Relaxed crystal structures

Zr5Pd3H (P63/mcm), relaxed in r2SCAN:
{"group": "P6_3/mcm", "cell": {"a": 8.354, "c": 5.298}, "sites": [["Zr", "4d", "1/3", "2/3", 0], ["Zr", "6g", 0.2535, 0, 0.25], ["H", "2b", 0, 0, 0], ["Pd", "6g", 0.5995, 0, 0.25]]}

Hf2Zr3Ir3H (P63/mcm), relaxed in r2SCAN:
{"group": "P6_3/mcm", "cell": {"a": 8.034, "c": 5.53}, "sites": [["Hf", "4d", "1/3", "2/3", 0], ["Zr", "6g", 0.2524, 0, 0.25], ["H", "2b", 0, 0, 0], ["Ir", "6g", 0.5982, 0, 0.25]]}

Zr5Rh3H (P63/mcm), relaxed in r2SCAN:
{"group": "P6_3/mcm", "cell": {"a": 8.079, "c": 5.476}, "sites": [["Zr", "4d", "1/3", "2/3", 0], ["Zr", "6g", 0.25, 0, 0.25], ["H", "2b", 0, 0, 0], ["Rh", "6g", 0.6023, 0, 0.25]]}

Zr5Rh3N (P63/mcm), relaxed in r2SCAN:
{"group": "P6_3/mcm", "cell": {"a": 7.987, "c": 5.562}, "sites": [["Zr", "4d", "1/3", "2/3", 0], ["Zr", "6g", 0.2297, 0, 0.25], ["N", "2b", 0, 0, 0], ["Rh", "6g", 0.5908, 0, 0.25]]}

Hf2Zr3Ir3H (Cmcm), relaxed in r2SCAN:
{"group": "Cmcm", "cell": {"a": 13.976, "b": 8.083, "c": 5.428}, "sites": [["Zr", "8e", 0.3338, 0, 0], ["Zr", "4c", 0, 0.2461, 0.25], ["Hf", "8g", 0.1262, 0.874, 0.25], ["H", "4a", 0, 0, 0], ["Ir", "4c", 0, 0.604, 0.25], ["Ir", "8g", 0.3015, 0.6976, 0.25]]}
